Relaxed point defects in BaSr3Ti4O12 (P4/mmm)

Each is one defect in a periodic cell, named by the atoms that it adds and removes. Nearby atoms may have rearranged, and its site needn't be the most stable one. Unless it was free, the lattice is the bulk crystal's, which may come from another functional.

One interstitial Ni atom (Ba5NiO60Sr15Ti20, atomic moments summing to 1.7 μB), loosely relaxed in r2SCAN:
101
Lattice="-3.9294 -7.8587 0 -7.8587 3.9294 0 3.9294 0 -15.7165" pbc="T T T"
O -5.886 -1.977 -15.687
O 1.969 -1.985 -15.714
O -1.975 1.974 -15.683
Ti -1.969 -5.896 -13.767
Ti -5.9 -1.915 -13.776
Ti -1.968 1.913 -13.772
O -3.922 -5.876 -13.681
O -0.001 -5.915 -13.683
O -1.923 -3.92 -13.704
O -3.909 -1.962 -13.652
Ti -1.949 -1.964 -13.735
O 0.001 -1.965 -13.717
Ti 1.94 -1.967 -13.741
O 1.922 -0.01 -13.709
O -3.943 1.958 -13.652
O -5.891 -3.931 -13.604
O -5.898 -0.03 -13.625
O -1.953 0.028 -13.627
Ni -5.897 -3.928 -11.751
Sr 0.056 -3.934 -11.759
O -5.912 -2.071 -11.76
O -1.881 -1.969 -11.755
Sr -3.922 -0.005 -11.755
Sr -0.054 0.004 -11.755
O -1.949 2.073 -11.759
O -1.963 -5.892 -11.749
Sr -8.362 -3.94 -11.747
Sr -3.43 -3.918 -11.736
O 1.887 -1.967 -11.748
O -5.904 -3.928 -9.895
O -5.912 -0.03 -9.855
O -3.927 -5.866 -9.782
O -1.918 -3.917 -9.763
O -7.862 -1.988 -9.78
O -3.916 -1.954 -9.832
Ti -1.939 -1.958 -9.774
Ti -5.883 -1.919 -9.751
O -1.949 0.033 -9.848
O 1.921 -0.009 -9.761
Ti -5.909 1.958 -9.779
O -3.947 1.956 -9.831
Ti -1.957 -5.893 -9.748
O -0.001 -1.963 -9.744
Ti -1.957 1.919 -9.749
O -5.92 -5.845 -7.877
O -5.872 -2.013 -7.879
O -1.989 -1.92 -7.863
O -5.872 1.917 -7.861
O -1.965 -5.897 -7.845
Sr -7.872 -3.933 -7.834
Sr -3.908 -3.924 -7.835
Sr -0.01 -3.92 -7.821
Sr -3.928 -0.003 -7.811
Sr 0.015 -0.008 -7.819
Ti -5.893 -5.89 -5.881
O -3.933 -5.892 -5.924
Ti -1.966 -5.892 -5.908
O -9.822 -3.944 -5.931
O -5.893 -3.924 -5.906
O -1.963 -3.929 -5.926
O -7.856 -1.969 -5.926
Ti -5.893 -1.969 -5.882
O -3.928 -1.961 -5.906
Ti -1.963 -1.96 -5.905
O 0.001 -1.968 -5.929
O -5.894 -0.014 -5.926
O -1.966 0.015 -5.922
Ti -5.892 1.964 -5.917
O -3.93 1.961 -5.91
O -5.889 -5.892 -3.973
O -1.963 -5.908 -3.971
Sr -7.855 -3.933 -3.969
Sr -3.928 -3.923 -3.969
O -5.904 -1.953 -3.972
O -1.954 -1.959 -3.975
Sr -7.861 0.005 -3.973
Sr -3.929 -0.004 -3.965
Sr -0.004 -0.004 -3.973
O -5.902 1.957 -3.973
O -3.926 -5.896 -2.061
O -9.824 -3.937 -2.055
O -5.895 -3.917 -2.058
O -1.963 -3.943 -2.064
Ti -9.824 -1.966 -2.063
O -7.86 -1.966 -2.06
O -3.929 -1.963 -2.069
O -5.899 0.011 -2.053
O -1.965 0 -2.058
O -7.857 1.962 -2.053
Ti -5.894 1.969 -2.069
O -3.933 1.968 -2.062
Ti -5.893 -5.898 -2.037
Ti -5.897 -1.965 -2.035
Ti -1.963 -1.968 -2.043
O -5.897 -5.892 -0.016
Ba -7.86 -3.924 -0.02
Ba -3.928 -3.931 -0.04
O -5.896 -1.943 -0.002
Ba -7.864 -0.009 -0.036
Ba -3.928 -0.001 -0.041
Ba -0.004 0.003 -0.024

One interstitial Ni atom (Ba5NiO60Sr15Ti20, charge +1, atomic moments summing to 1 μB), loosely relaxed in r2SCAN:
101
Lattice="-3.9294 -7.8587 0 -7.8587 3.9294 0 3.9294 0 -15.7165" pbc="T T T"
O -1.955 -5.893 -15.692
O -5.885 -1.978 -15.702
Ti -1.961 -5.96 -13.761
Ti -5.867 -2.033 -13.752
Ti -1.972 -2.002 -13.76
Ti 1.982 -2.027 -13.783
Ti -1.929 1.879 -13.759
O -3.916 -5.878 -13.678
O 0.006 -5.854 -13.684
O -3.932 -1.936 -13.674
O 0.01 -1.892 -13.705
O -5.914 0.03 -13.685
O -1.958 0.016 -13.725
O 2 0.023 -13.675
O -3.917 1.931 -13.719
O -5.898 -3.919 -13.646
O -1.955 -3.882 -13.649
Sr -7.825 -4.436 -11.768
Sr -3.911 -3.977 -11.771
Sr 0 -3.452 -11.78
O -5.873 -1.92 -11.753
O -1.959 -1.866 -11.757
Sr -3.93 -0.088 -11.773
Sr 0.034 0.01 -11.775
O -1.94 1.888 -11.753
O -1.995 -5.88 -11.748
Ni -7.865 -1.976 -11.692
O -5.883 1.974 -11.75
Ti -1.957 -5.965 -9.795
O -3.92 -5.876 -9.804
O -5.9 -3.921 -9.842
O -1.95 -3.891 -9.837
Ti -5.859 -2.043 -9.796
Ti -1.967 -2.011 -9.804
O -3.928 -1.931 -9.817
O 0.005 -1.897 -9.786
O -5.925 0.017 -9.782
O 1.996 0.024 -9.789
Ti -5.872 1.888 -9.775
O -3.922 1.935 -9.767
Ti -1.915 1.873 -9.799
O -7.852 -1.941 -9.712
O -1.957 0.014 -9.726
O -5.868 -5.838 -7.854
O -1.998 -5.85 -7.858
Sr -7.831 -3.992 -7.869
Sr -3.906 -3.983 -7.856
O -5.845 -1.979 -7.86
O -1.98 -1.982 -7.855
Sr -3.914 -0.053 -7.854
Sr 0.027 -0.062 -7.855
Sr -7.846 -0.041 -7.867
O -5.895 1.987 -7.854
Ti -5.862 -5.96 -5.94
Ti -1.936 -5.958 -5.934
O -3.928 -5.87 -5.891
O -9.821 -3.909 -5.923
O -5.895 -3.912 -5.892
O -1.964 -3.912 -5.892
Ti -5.868 -2.033 -5.929
Ti -1.94 -2.032 -5.932
O -7.855 -1.94 -5.944
O -3.925 -1.941 -5.889
O 0.002 -1.94 -5.917
O -5.896 0.015 -5.926
O -1.962 0.018 -5.938
Ti -5.865 1.897 -5.923
O -3.926 1.986 -5.921
O -5.891 -5.908 -3.967
Sr -7.85 -3.957 -3.988
Sr -3.918 -3.955 -3.986
O -9.797 -1.972 -3.969
O -5.903 -1.955 -3.97
O -1.943 -1.947 -3.967
Sr -7.848 -0.027 -3.988
Sr -3.92 -0.027 -3.99
Sr 0.014 -0.027 -3.989
O -5.881 1.966 -3.974
Ti -5.896 -5.897 -2.082
O -3.91 -5.915 -2.06
O -9.808 -3.947 -2.062
O -5.879 -3.949 -2.067
O -1.95 -3.948 -2.066
Ti -9.827 -1.969 -2.07
O -7.843 -1.987 -2.054
Ti -5.901 -1.967 -2.066
O -3.912 -1.984 -2.07
Ti -1.967 -1.965 -2.075
O -5.877 -0.016 -2.065
O -1.946 -0.015 -2.05
O -7.838 1.944 -2.057
O -3.909 1.946 -2.058
Ti -5.897 1.962 -2.059
Ba -7.85 -3.943 -0.036
Ba -3.925 -3.939 -0.029
O -5.894 -1.978 -0.002
O -1.951 -1.971 -0.001
Ba -7.852 -0.019 -0.043
Ba -3.919 -0.029 -0.044
O -5.867 1.963 -0.004
Ba -7.842 3.911 -0.025

One interstitial Ni atom (Ba5NiO60Sr15Ti20, charge +3, atomic moments summing to 0.9 μB), loosely relaxed in r2SCAN:
101
Lattice="-3.9294 -7.8587 0 -7.8587 3.9294 0 3.9294 0 -15.7165" pbc="T T T"
O -1.952 -5.888 -15.659
O -5.912 -1.974 -15.658
O -1.991 -1.97 -15.697
O 1.962 -1.966 -15.7
O -1.944 1.967 -15.69
Ti -2.059 -5.959 -13.782
Ti -5.796 -2.033 -13.772
Ti 1.977 -2.028 -13.776
Ti -1.941 -2.002 -13.739
O -0.005 -1.885 -13.688
O -5.937 0.024 -13.671
O -1.972 0.018 -13.709
O 1.995 0.032 -13.67
O -3.932 1.928 -13.696
Ti -1.974 1.881 -13.745
O -3.921 -5.877 -13.608
O -5.917 -3.914 -13.632
O -1.954 -3.888 -13.642
O -3.949 -1.945 -13.605
O -0.009 -5.864 -13.51
O -1.863 -5.879 -11.744
Ni -0.012 -5.878 -11.743
Sr -3.91 -3.964 -11.747
Sr 0.006 -3.393 -11.739
O -6.021 -1.91 -11.744
O -1.961 -1.866 -11.741
O 1.962 -1.942 -11.731
Sr -3.927 -0.075 -11.749
Sr 0.005 0.015 -11.75
O -1.969 1.888 -11.736
Sr -3.917 3.398 -11.736
O -7.867 -1.922 -9.978
O -3.915 -5.871 -9.841
O -5.926 -3.913 -9.826
O -1.953 -3.888 -9.818
Ti -1.943 -2.004 -9.764
O -3.957 -1.934 -9.843
O -0.009 -1.878 -9.762
O -5.955 0.021 -9.762
O 2.009 0.037 -9.764
Ti -1.963 1.873 -9.772
Ti -2.05 -5.96 -9.725
Ti -5.803 -2.039 -9.728
O -1.973 0.018 -9.722
Ti -5.878 1.894 -9.731
O -3.933 1.926 -9.745
O -5.864 -5.844 -7.853
O -1.912 -5.842 -7.867
O -5.972 -1.972 -7.87
Sr -7.836 -4.003 -7.81
Sr -3.906 -3.976 -7.79
O -2.014 -1.967 -7.848
Sr 0.006 -0.077 -7.8
Sr -7.843 -0.024 -7.81
Sr -3.907 -0.038 -7.803
O -5.913 1.993 -7.834
Ti -5.845 -5.965 -5.918
Ti -1.92 -5.965 -5.883
O -3.931 -5.872 -5.924
O -9.833 -3.904 -5.913
O -5.908 -3.909 -5.893
O -1.986 -3.912 -5.891
Ti -5.866 -2.037 -5.872
Ti -1.934 -2.04 -5.9
O -7.877 -1.935 -5.886
O -3.962 -1.94 -5.921
O -0.024 -1.948 -5.911
O -5.908 0.018 -5.914
O -1.975 0.02 -5.919
Ti -5.851 1.892 -5.891
O -3.937 1.983 -5.917
O -5.893 -5.883 -3.962
O -1.992 -5.884 -3.955
Sr -7.83 -3.987 -3.968
Sr -3.906 -3.977 -3.967
O -5.913 -1.943 -3.956
O -1.996 -1.937 -3.958
Sr -3.905 -0.054 -3.968
Sr 0.023 -0.06 -3.97
Sr -7.832 -0.046 -3.961
O -5.907 1.99 -3.96
Ti -5.854 -5.962 -2.082
Ti -9.796 -2.032 -2.067
Ti -1.932 -2.031 -2.057
O -5.907 0.024 -2.051
O -3.946 -5.872 -2.026
O -9.837 -3.907 -2.041
O -5.91 -3.911 -2.048
O -1.981 -3.911 -2.047
Ti -5.864 -2.032 -2.038
O -3.954 -1.954 -2.037
O -7.886 -1.949 -2.04
O -1.977 0.023 -2.041
Ti -5.855 1.9 -2.05
O -7.876 1.987 -2.043
O -3.939 1.986 -2.043
Ba -3.928 -0.04 -0.051
Ba -7.852 -3.954 -0.039
Ba -3.926 -3.945 -0.014
Ba -7.853 -0.015 -0.046
Ba -7.85 3.899 -0.023

Ni in place of one Ti atom (Ba5NiO60Sr15Ti19, charge -2, atomic moments summing to 2 μB), loosely relaxed in r2SCAN:
100
Lattice="-3.9294 -7.8587 0 -7.8587 3.9294 0 3.9294 0 -15.7165" pbc="T T T"
Ba -7.841 -3.918 -15.685
Ba -3.944 -3.924 -15.684
Ba 0.015 -3.949 -15.685
Ba -3.945 -0.012 -15.686
Ba 0.001 0.004 -15.697
O -3.944 -5.91 -13.661
Ti -1.923 -5.907 -13.679
O -0.068 -5.896 -13.656
O -5.891 -4.004 -13.652
O -1.962 -3.932 -13.661
Ni -5.891 -1.968 -13.706
O -3.857 -1.969 -13.655
Ti -2.004 -1.956 -13.692
O 0.02 -1.954 -13.662
Ti 1.958 -2.01 -13.685
O -1.953 -0.019 -13.664
O 1.957 0.014 -13.662
O -5.892 0.068 -13.655
O -3.926 1.962 -13.663
Ti -1.953 2.004 -13.686
Sr 0.02 -3.956 -11.8
Sr -7.833 -3.914 -11.797
Sr -3.945 -3.908 -11.802
Sr -3.951 -0.024 -11.801
Sr 0.001 -0.004 -11.782
O -1.99 -5.888 -11.728
O -5.891 -1.965 -11.691
O -1.932 -1.972 -11.728
O -1.972 1.93 -11.729
O -5.881 1.991 -11.728
Ti -5.894 -1.97 -9.863
O -3.936 -5.896 -9.783
Ti -1.965 -5.897 -9.802
O -5.896 -3.943 -9.786
O -1.961 -3.93 -9.784
O -7.865 -1.961 -9.777
O -3.915 -1.971 -9.779
Ti -1.963 -1.971 -9.815
O 0.012 -1.964 -9.785
O -5.887 0.008 -9.777
O -1.963 -0.01 -9.779
O 1.968 0.007 -9.783
Ti -5.892 1.962 -9.811
O -3.927 1.962 -9.78
Ti -1.966 1.958 -9.811
O -1.974 -5.893 -7.852
Sr -7.856 -3.926 -7.872
Sr -3.934 -3.93 -7.873
Sr 0.002 -3.935 -7.873
Sr -3.932 -0.006 -7.874
Sr -0.001 -0.002 -7.865
O -5.885 -1.975 -7.839
O -1.946 -1.969 -7.848
O -5.893 1.971 -7.848
O -1.967 1.957 -7.849
Ti -5.897 -5.892 -5.912
O -3.933 -5.898 -5.912
Ti -1.968 -5.893 -5.898
O -9.821 -3.935 -5.912
O -5.892 -3.937 -5.907
O -1.961 -3.93 -5.914
O -7.854 -1.971 -5.915
Ti -5.897 -1.962 -5.936
O -3.919 -1.971 -5.913
Ti -1.967 -1.964 -5.915
O 0.006 -1.972 -5.907
O -5.891 -0.006 -5.916
O -1.961 -0.004 -5.916
Ti -5.896 1.966 -5.914
O -3.93 1.958 -5.918
O -5.912 -5.9 -3.973
O -1.962 -5.895 -3.995
Sr -7.86 -3.928 -3.963
Sr -3.931 -3.929 -3.962
O -5.873 -1.97 -3.97
O -1.957 -1.953 -3.973
Sr -7.861 -0.004 -3.964
Sr -3.931 -0.002 -3.964
Sr -0.002 0.002 -3.96
O -5.889 1.943 -3.973
O -3.938 -5.896 -2.09
O -9.825 -3.943 -2.089
O -5.892 -3.934 -2.062
O -1.959 -3.922 -2.087
O -7.846 -1.972 -2.086
O -3.918 -1.969 -2.058
O -5.893 -0.011 -2.059
O -1.961 0.002 -2.06
O -7.854 1.959 -2.064
O -3.933 1.961 -2.061
Ti -5.897 -5.892 -2.011
Ti -9.827 -1.964 -1.991
Ti -5.897 -1.966 -2.029
Ti -1.965 -1.965 -2.015
Ti -5.897 1.965 -2.014
O -9.821 -1.967 -0.126
O -5.9 -5.891 -0.029
O -5.882 -1.975 -0.022
O -1.957 -1.956 -0.026
O -5.9 1.952 -0.027

Ni in place of one Ti atom (Ba5NiO60Sr15Ti19), loosely relaxed in r2SCAN:
100
Lattice="-3.9294 -7.8587 0 -7.8587 3.9294 0 3.9294 0 -15.7165" pbc="T T T"
Ba -3.93 -3.934 -15.704
Ba 0.004 -3.937 -15.707
Ba -3.924 -0.004 -15.704
Ba 0.004 -0.005 -15.708
Ba -3.922 3.925 -15.709
O -3.908 -5.926 -13.658
O 0.018 -5.926 -13.673
Ti -1.979 -5.848 -13.667
O -5.879 -3.956 -13.663
O -1.951 -3.954 -13.665
O -3.916 -1.995 -13.66
O 0.012 -1.995 -13.67
Ti -5.91 -1.93 -13.652
Ti 1.949 -1.923 -13.663
O -5.879 -0.031 -13.663
O -1.948 -0.028 -13.669
O 1.979 -0.03 -13.659
O -3.914 1.933 -13.662
Ti -1.987 1.998 -13.663
Ti -1.977 -1.929 -13.64
O -1.919 -5.917 -11.75
O -1.961 -1.97 -11.753
O -1.947 1.962 -11.752
Sr -7.84 -3.872 -11.709
Sr -3.972 -3.885 -11.712
Sr 0.03 -3.945 -11.696
O -5.902 -1.978 -11.714
Sr -3.983 -0.007 -11.704
Sr -0.013 0.029 -11.739
O -5.893 1.929 -11.748
O -3.892 -5.894 -9.831
Ti -1.985 -5.854 -9.789
O -5.879 -3.896 -9.814
O -1.955 -3.931 -9.813
O -7.792 -1.98 -9.796
Ni -5.891 -1.965 -9.805
O -3.963 -1.967 -9.83
O -0.014 -1.979 -9.805
Ti -1.987 -1.943 -9.774
O -5.9 -0.067 -9.807
O -1.946 0.016 -9.818
O 1.964 -0.038 -9.818
Ti -5.913 1.995 -9.786
O -3.919 1.951 -9.814
Ti -2.001 1.989 -9.786
O -5.87 -5.878 -7.882
O -1.964 -5.899 -7.881
Sr -7.824 -3.89 -7.875
Sr -3.97 -3.905 -7.868
O -5.869 -1.963 -7.929
O -1.99 -1.941 -7.882
Sr -7.808 -0.053 -7.89
Sr -3.98 -0.045 -7.879
O -5.892 1.964 -7.879
Sr -0.008 0.001 -7.838
O -7.866 -1.927 -5.955
Ti -5.89 -5.942 -5.905
O -3.934 -5.856 -5.924
Ti -1.959 -5.935 -5.908
O -9.831 -3.9 -5.93
O -5.903 -3.903 -5.943
O -1.973 -3.9 -5.938
Ti -5.883 -2.005 -5.907
Ti -1.95 -2.017 -5.903
O -3.935 -1.93 -5.925
O -0.005 -1.923 -5.947
O -5.901 0.028 -5.939
O -1.97 0.029 -5.93
Ti -5.879 1.926 -5.909
O -3.932 1.998 -5.938
O -5.903 -5.867 -3.981
O -1.959 -5.865 -3.982
Sr -7.845 -3.96 -3.971
Sr -3.923 -3.965 -3.969
O -5.913 -1.948 -4.012
O -1.961 -1.944 -3.983
Sr -7.842 -0.036 -3.972
Sr -3.92 -0.038 -3.971
Sr 0.012 -0.033 -3.968
O -5.903 1.99 -3.986
O -3.938 -5.868 -2.066
O -9.832 -3.9 -2.067
O -5.904 -3.903 -2.074
O -1.972 -3.904 -2.064
O -7.869 -1.934 -2.068
O -3.94 -1.937 -2.083
O -5.902 0.026 -2.08
O -1.974 0.027 -2.068
O -7.868 1.993 -2.062
O -3.941 1.993 -2.066
Ti -5.872 -5.943 -2.016
Ti -9.8 -2.014 -2.015
Ti -5.872 -2.014 -1.993
Ti -1.939 -2.015 -2.011
Ti -5.872 1.915 -2.016
O -5.891 -5.895 -0.018
O -9.819 -1.964 -0.007
O -5.892 -1.966 -0.047
O -1.964 -1.966 -0.02
O -5.889 1.961 -0.021

Ni in place of one Ti atom (Ba5NiO60Sr15Ti19, charge -4, atomic moments summing to 3.8 μB), loosely relaxed in r2SCAN:
100
Lattice="-3.9294 -7.8587 0 -7.8587 3.9294 0 3.9294 0 -15.7165" pbc="T T T"
Ba 0.013 -3.956 -15.685
Ba -7.844 -3.913 -15.682
Ba -3.937 -3.914 -15.68
Ba -3.941 -0.027 -15.682
Ba 0.003 -0.003 -15.697
O -3.931 -5.908 -13.661
Ti -1.929 -5.903 -13.702
O -0.062 -5.902 -13.652
O -5.887 -4.001 -13.651
O -1.961 -3.934 -13.654
Ni -5.891 -1.969 -13.707
O -3.862 -1.966 -13.653
Ti -1.994 -1.966 -13.687
O 0.006 -1.957 -13.662
Ti 1.963 -2.001 -13.694
O -1.953 -0.004 -13.666
O 1.957 -0.004 -13.66
O -5.896 0.063 -13.653
O -3.927 1.961 -13.657
Ti -1.957 1.989 -13.685
Sr 0.036 -3.977 -11.808
Sr -7.827 -3.917 -11.809
Sr -3.95 -3.919 -11.806
Sr -3.955 -0.047 -11.807
Sr 0.008 -0.015 -11.787
O -1.986 -5.9 -11.73
O -5.897 -1.952 -11.689
O -1.944 -1.96 -11.732
O -1.96 1.938 -11.731
O -5.894 1.988 -11.728
O -3.935 -5.875 -9.782
Ti -1.964 -5.911 -9.818
O -5.9 -3.92 -9.789
O -1.971 -3.924 -9.796
Ti -5.883 -2 -9.848
Ti -1.943 -1.994 -9.808
O -7.869 -1.942 -9.781
O -3.928 -1.945 -9.784
O 0.001 -1.944 -9.783
O -5.895 0.024 -9.772
O -1.969 0.008 -9.774
O 1.959 0.014 -9.779
Ti -5.879 1.944 -9.812
Ti -1.964 1.927 -9.806
O -3.929 1.989 -9.791
O -5.898 -5.88 -7.856
O -1.97 -5.885 -7.852
Sr -3.926 -3.952 -7.874
Sr -7.853 -3.945 -7.874
O -1.966 -1.974 -7.854
Sr -7.845 -0.034 -7.875
Sr -3.93 -0.037 -7.874
Sr 0.012 -0.02 -7.868
O -5.891 1.987 -7.852
O -5.896 -1.957 -7.847
Ti -5.896 -5.92 -5.913
O -3.933 -5.874 -5.915
Ti -1.962 -5.913 -5.911
O -9.829 -3.916 -5.911
O -5.899 -3.913 -5.907
O -1.97 -3.92 -5.912
Ti -5.882 -1.998 -5.92
Ti -1.951 -1.983 -5.915
O -7.861 -1.941 -5.915
O -3.934 -1.942 -5.914
O -0.003 -1.942 -5.915
O -5.9 0.021 -5.925
O -1.972 0.009 -5.926
Ti -5.888 1.937 -5.914
O -3.931 1.99 -5.914
O -5.902 -5.899 -3.974
O -1.964 -5.889 -3.988
Sr -7.867 -3.941 -3.96
Sr -3.914 -3.949 -3.962
O -1.966 -1.951 -3.972
O -5.887 -1.947 -3.976
Sr -7.859 -0.027 -3.96
Sr -3.928 -0.021 -3.964
Sr 0.011 -0.009 -3.958
O -5.893 1.96 -3.973
O -3.933 -5.89 -2.082
O -9.824 -3.931 -2.087
O -5.894 -3.923 -2.065
O -1.964 -3.924 -2.082
O -7.852 -1.96 -2.081
O -3.932 -1.961 -2.057
O -5.895 0.011 -2.06
O -1.966 -0.001 -2.054
O -7.859 1.97 -2.052
O -3.929 1.973 -2.055
Ti -5.9 -5.9 -2.025
Ti -9.822 -1.975 -1.999
Ti -5.883 -1.989 -2.018
Ti -1.952 -1.964 -2.024
Ti -5.897 1.942 -2.018
O -9.82 -1.97 -0.116
O -5.9 -5.893 -0.007
O -5.883 -1.973 -0.017
O -1.96 -1.967 -0.008
O -5.897 1.96 -0.015

Ni in place of one Ti atom (Ba5NiO60Sr15Ti19, charge -1, atomic moments summing to 2.9 μB), relaxed in r2SCAN:
100
Lattice="-3.9294 -7.8587 0 -7.8587 3.9294 0 3.9294 0 -15.7165" pbc="T T T"
Ba -7.841 -3.913 -15.7
Ba -3.947 -3.914 -15.701
Ba 0.02 -3.945 -15.702
O -1.957 -1.974 -15.715
Ba -3.947 -0.018 -15.702
Ba 0.002 -0.002 -15.711
O -3.939 -5.893 -13.666
Ti -1.933 -5.902 -13.679
O -0.013 -5.893 -13.658
O -5.898 -3.945 -13.655
O -1.962 -3.934 -13.661
Ni -5.892 -1.965 -13.691
O -3.911 -1.973 -13.656
Ti -1.994 -1.959 -13.699
O 0.016 -1.974 -13.661
Ti 1.958 -1.992 -13.689
O -5.883 0.009 -13.657
O -1.962 -0.014 -13.664
O 1.966 0.007 -13.664
O -3.926 1.961 -13.663
Ti -1.956 1.989 -13.686
Sr -7.838 -3.916 -11.764
Sr -3.943 -3.914 -11.766
Sr 0.015 -3.949 -11.765
Sr -3.948 -0.018 -11.767
Sr 0 -0.003 -11.754
O -1.976 -5.894 -11.746
O -5.89 -1.966 -11.7
O -1.947 -1.971 -11.745
O -1.967 1.947 -11.746
O -5.884 1.972 -11.745
Ti -5.895 -1.966 -9.85
O -3.932 -5.898 -9.8
Ti -1.965 -5.895 -9.795
O -5.895 -3.942 -9.79
O -1.961 -3.932 -9.802
O -7.864 -1.965 -9.785
O -3.915 -1.971 -9.784
Ti -1.966 -1.966 -9.811
O 0.01 -1.967 -9.802
O -5.888 0.005 -9.783
O -1.962 -0.007 -9.797
O 1.969 0.001 -9.801
Ti -5.895 1.963 -9.806
O -3.927 1.961 -9.799
Ti -1.966 1.964 -9.804
O -1.972 -5.901 -7.86
Sr -7.859 -3.92 -7.864
Sr -3.934 -3.923 -7.865
Sr -0.002 -3.928 -7.866
O -1.944 -1.972 -7.856
Sr -3.934 0.002 -7.868
Sr -0.002 0.005 -7.86
O -5.893 1.968 -7.856
O -1.963 1.951 -7.857
O -5.886 -1.978 -7.847
Ti -5.902 -5.877 -5.913
O -3.93 -5.91 -5.914
Ti -1.973 -5.878 -5.895
O -9.818 -3.943 -5.912
O -5.889 -3.944 -5.912
O -1.958 -3.938 -5.917
O -7.852 -1.981 -5.916
O -3.918 -1.982 -5.917
O 0.008 -1.983 -5.91
Ti -5.902 -1.947 -5.938
Ti -1.972 -1.949 -5.918
O -5.887 -0.013 -5.919
O -1.958 -0.011 -5.916
O -3.927 1.948 -5.92
Ti -5.901 1.981 -5.915
O -5.908 -5.904 -3.971
O -1.959 -5.901 -3.987
Sr -7.864 -3.92 -3.969
Sr -3.931 -3.923 -3.968
O -5.873 -1.974 -3.967
O -1.958 -1.961 -3.969
Sr -7.865 0.004 -3.97
Sr -3.933 0.007 -3.971
Sr -0.003 0.01 -3.965
O -5.886 1.939 -3.97
O -3.935 -5.901 -2.084
O -9.822 -3.946 -2.082
O -5.89 -3.938 -2.052
O -1.959 -3.928 -2.08
O -7.845 -1.976 -2.079
O -3.92 -1.975 -2.051
O -1.959 -0.005 -2.054
O -7.854 1.955 -2.054
O -3.93 1.956 -2.051
Ti -5.897 -5.887 -2.02
Ti -9.828 -1.956 -1.99
Ti -5.9 -1.956 -2.041
Ti -1.969 -1.959 -2.026
O -5.892 -0.013 -2.05
Ti -5.898 1.975 -2.024
O -9.822 -1.969 -0.102
O -5.896 -5.892 -0.012
O -1.956 -1.963 -0.007
O -5.897 1.956 -0.009

One O vacancy (Ba5O59Sr15Ti20, net moment 1 μB), relaxed in HSE06:
99
Lattice="-3.9158 -7.8316 0 -11.7473 -3.9158 0 3.9158 0 -15.6621" pbc="T T T"
O -5.916 -9.795 -15.659
Ba -3.913 -7.827 -15.658
O -9.788 -9.787 -15.618
O -1.916 -5.866 -15.62
O -5.877 -5.832 -15.63
O 1.963 -2.003 -15.639
Ti -9.79 -9.79 -13.836
O -5.879 -7.827 -13.65
Ti -1.96 -5.879 -13.659
O -0.008 -1.962 -13.651
O -1.953 -7.839 -13.645
O -7.832 -5.874 -13.605
Ti -5.868 -5.878 -13.644
O -3.909 -5.869 -13.642
O -1.958 -3.913 -13.607
Ti -1.954 -1.952 -13.606
Ti 1.952 -1.953 -13.635
O -7.891 -9.788 -13.468
O -9.791 -7.892 -13.464
O 0.06 -5.875 -13.463
O -5.872 -3.856 -13.464
Sr -7.768 -7.774 -11.705
Sr -3.914 -7.829 -11.711
O -5.841 -5.946 -11.709
O -2.027 -5.907 -11.706
Sr -7.895 -3.972 -11.713
Sr -3.864 -3.984 -11.71
Sr -0.051 -3.851 -11.707
O -1.89 -1.922 -11.716
O 1.921 -1.889 -11.711
O -11.686 -9.794 -9.954
O -7.892 -9.787 -9.954
O -5.87 -3.856 -9.951
O -9.794 -7.892 -9.95
Ti -9.791 -5.878 -9.778
O -7.833 -5.873 -9.794
Ti -5.868 -5.87 -9.785
Ti -1.952 -5.877 -9.806
O -1.958 -3.916 -9.796
Ti -1.963 -1.955 -9.761
O -5.881 -7.823 -9.72
O -1.952 -7.84 -9.719
O -3.907 -5.868 -9.718
O -0.012 -1.963 -9.723
Ti -9.789 -9.789 -9.599
O -2.055 -1.991 -7.851
O -9.791 -9.792 -7.836
Sr -7.795 -7.793 -7.794
Sr -3.918 -7.836 -7.843
O -9.761 -5.97 -7.848
O -5.907 -5.776 -7.847
O -1.858 -5.839 -7.849
Sr -7.863 -3.958 -7.808
Sr -3.883 -3.949 -7.805
Sr -0.031 -3.873 -7.801
O -11.738 -9.796 -5.867
O -9.797 -7.84 -5.869
O -5.873 -7.821 -5.943
Ti -9.791 -5.887 -5.895
O -7.83 -5.874 -5.879
Ti -5.864 -5.861 -5.904
O -3.903 -5.874 -5.946
Ti -1.94 -5.879 -5.947
O -9.787 -3.926 -5.946
O -5.865 -3.907 -5.86
O -1.958 -3.916 -5.881
Ti -1.976 -1.954 -5.881
O -0.012 -1.958 -5.935
O -3.927 -1.95 -5.871
Ti -9.791 -9.786 -5.776
Sr -3.926 -7.846 -3.972
O -1.973 -5.901 -3.963
O -1.954 -1.933 -3.951
O -9.79 -9.782 -3.926
Sr -11.748 -7.811 -3.945
Sr -7.826 -7.822 -3.929
O -9.807 -5.859 -3.949
O -5.845 -5.893 -3.947
Sr -7.825 -3.938 -3.95
Sr -3.917 -3.91 -3.947
Ti -13.704 -9.795 -2.125
O -1.961 -3.923 -2.051
O -11.758 -9.787 -2.036
Ti -9.8 -9.784 -1.956
O -9.792 -7.823 -2.018
O -5.872 -7.836 -2.009
O -11.749 -5.873 -2.024
Ti -9.79 -5.865 -2.022
O -7.825 -5.872 -2.031
Ti -5.858 -5.877 -2.035
O -3.907 -5.877 -2.022
O -9.786 -3.91 -2.024
O -5.873 -3.919 -2.03
O -3.92 -1.959 -2.019
Ti -1.965 -1.963 -2.009
Ba -11.728 -7.804 -0.007
Ba -7.811 -3.944 -0.011
Ba -3.936 -3.895 -0.008
Ba -0.023 -0.025 -0.014
